Relaxed surfaces of FeInRh2 (Fm-3m)

Miller indices refer to the conventional cell with roughly a = 6.2 Å. A slab's termination, or an adsorbate's site, needn't be the most stable one. Unless it was free, the lattice is the bulk crystal's, which may come from another functional.

A (110) slab (5 Fe, 5 In and 10 Rh atoms, net moment 22.3 μB), relaxed in r2SCAN:
20
Lattice="4.3887 0 0 0 6.2065 0 0 0 23.1173" pbc="T T F"
In 0 3.103 6.862
Fe 0 0 7.283
Rh 2.194 1.547 7.308
Rh 2.194 4.66 7.308
Rh 0 1.588 9.338
Fe 2.194 3.103 9.303
Rh 0 4.618 9.338
In 2.194 0 9.424
Fe 0 0 11.559
Rh 2.194 1.573 11.559
In 0 3.103 11.559
Rh 2.194 4.634 11.559
In 2.194 0 13.693
Rh 0 1.588 13.78
Fe 2.194 3.103 13.814
Rh 0 4.618 13.78
Fe 0 0 15.834
Rh 2.194 1.547 15.809
Rh 2.194 4.66 15.809
In 0 3.103 16.255

A (331) slab (16 Fe, 16 In and 32 Rh atoms, net moment 71.6 μB), relaxed in r2SCAN:
64
Lattice="8.7773 0 0 2.1943 9.5649 0 0 0 25.731" pbc="T T F"
Fe 2.196 9.319 7.446
In 2.201 6.216 7.497
In 6.582 6.457 7.659
Rh 8.919 7.842 7.768
Rh 4.254 7.853 7.768
Rh 4.41 5.001 8.421
Rh 8.756 4.985 8.389
Fe 2.171 3.565 8.721
Fe 6.604 3.582 8.702
In 2.284 0.586 9.031
In 6.488 0.584 9.011
Rh 8.775 1.982 9.01
Rh 4.387 2.181 9.094
Rh 6.582 8.518 9.626
Rh 2.194 8.54 9.711
Fe 4.388 7.042 10.031
Fe 8.778 7.027 10.025
Rh 2.184 5.574 10.385
Rh 6.593 5.553 10.387
In 8.784 4.006 10.791
In 4.381 4.077 10.857
Rh 2.193 2.473 11.097
Rh 6.585 2.487 11.063
Fe 4.386 0.968 11.362
Fe 8.781 0.98 11.401
Rh 4.374 9.096 11.724
Rh 8.792 9.096 11.702
In 6.59 7.612 12.132
In 2.187 7.581 12.198
Rh 4.399 6.122 12.519
Rh 8.768 6.068 12.505
Fe 2.187 4.531 12.865
Fe 6.591 4.53 12.866
Rh 4.379 2.939 13.212
Rh 8.787 2.993 13.226
In 6.591 1.481 13.533
In 2.187 1.45 13.599
Rh 6.598 9.53 14.007
Rh 10.957 9.531 14.029
Fe 8.773 8.081 14.33
Fe 4.391 8.093 14.369
Rh 6.585 6.588 14.634
Rh 2.193 6.574 14.668
In 4.396 4.985 14.874
In 8.77 5.055 14.94
Rh 2.184 3.508 15.344
Rh 6.594 3.488 15.346
Fe 4.39 2.019 15.7
Fe 8.777 2.034 15.706
Rh 6.584 0.521 16.02
Rh 2.195 0.544 16.105
Rh 4.391 6.881 16.637
Rh 8.779 7.079 16.721
In 2.29 8.477 16.72
In 6.493 8.476 16.7
Fe 2.174 5.48 17.029
Fe 6.607 5.497 17.01
Rh 4.367 4.061 17.31
Rh 8.799 4.076 17.342
Rh 4.523 1.208 17.963
Rh 8.636 1.219 17.963
In 2.196 2.605 18.072
In 6.577 2.845 18.234
Fe 8.776 9.308 18.285

A (221) slab (10 Fe, 10 In and 20 Rh atoms, net moment 44.7 μB), relaxed in r2SCAN:
40
Lattice="4.3887 0 0 0 13.166 0 0 0 24.6842" pbc="T T F"
In 0 2.643 7.447
Rh 2.194 4.068 7.482
Fe 2.194 9.413 7.969
Rh 2.194 1.382 8.392
Rh 0 8.039 8.41
In 2.194 6.512 8.454
Fe 0 0.048 8.805
Rh 0 5.055 9.246
Rh 2.194 11.773 9.278
In 0 10.354 9.552
Fe 2.194 3.624 9.804
Rh 0 2.184 10.298
Rh 2.194 8.752 10.292
Fe 0 7.25 10.769
In 2.194 0.764 10.909
Rh 2.194 5.878 11.262
Rh 0 12.436 11.27
In 0 4.4 11.804
Fe 2.194 10.954 11.774
Rh 0 9.487 12.213
Rh 2.194 2.948 12.471
Fe 0 1.48 12.91
In 2.194 8.035 12.88
Rh 0 6.557 13.423
Rh 2.194 13.164 13.414
In 0 11.671 13.775
Fe 2.194 5.184 13.915
Rh 0 3.682 14.392
Rh 2.194 10.251 14.386
Fe 0 8.81 14.881
In 2.194 2.081 15.132
Rh 0 0.661 15.406
Rh 2.194 7.379 15.439
Fe 2.194 12.387 15.88
In 0 5.923 16.23
Rh 2.194 4.396 16.275
Rh 0 11.052 16.292
Fe 0 3.022 16.715
Rh 0 8.367 17.202
In 2.194 9.791 17.238

A (111) slab (6 Fe, 6 In and 12 Rh atoms, net moment 26.1 μB), relaxed in r2SCAN with the first 10 atoms held:
24
Lattice="4.3887 0 0 0 7.6014 0 0 0 25.09" pbc="T T F"
Rh 0 0 10.753
Rh 2.194 3.801 10.753
Fe 0 2.534 11.649
Fe 2.194 6.334 11.649
Rh 2.194 1.267 12.545
Rh 0 5.068 12.545
In 0 0 13.441
In 2.194 3.801 13.441
Rh 0 2.534 14.337
Rh 2.194 6.334 14.337
Rh 0 5.07 7.378
Fe 2.194 3.855 8.192
Fe 0 7.507 8.238
Rh 2.194 6.309 8.92
Rh 0 2.556 8.988
In 2.194 1.267 9.674
In 0 5.064 9.93
Fe 0 5.047 15.206
Fe 2.194 1.29 15.318
Rh 0 0.018 16.032
Rh 2.194 3.771 16.075
In 0 2.414 17.143
In 2.194 6.487 17.174
Rh 0 5.012 17.534
